Relaxed crystal structures

BaPa2O6 (I4/mmm), relaxed in r2SCAN:
{"group": "I4/mmm", "cell": {"a": 3.834, "c": 17.761}, "sites": [["Ba", "2a", 0, 0, 0], ["Pa", "4e", 0, 0, 0.3314], ["O", "8g", 0, 0.5, 0.105], ["O", "4d", 0, 0.5, 0.25]]}

BaPa2O6 (R-3m), relaxed in r2SCAN:
{"group": "R-3m", "cell": {"a": 3.938, "c": 30.07}, "sites": [["Ba", "3a", 0, 0, 0], ["Pa", "6c", 0, 0, 0.2182], ["O", "6c", 0, 0, 0.2866], ["O", "6c", 0, 0, 0.4354], ["O", "6c", 0, 0, 0.1424]]}
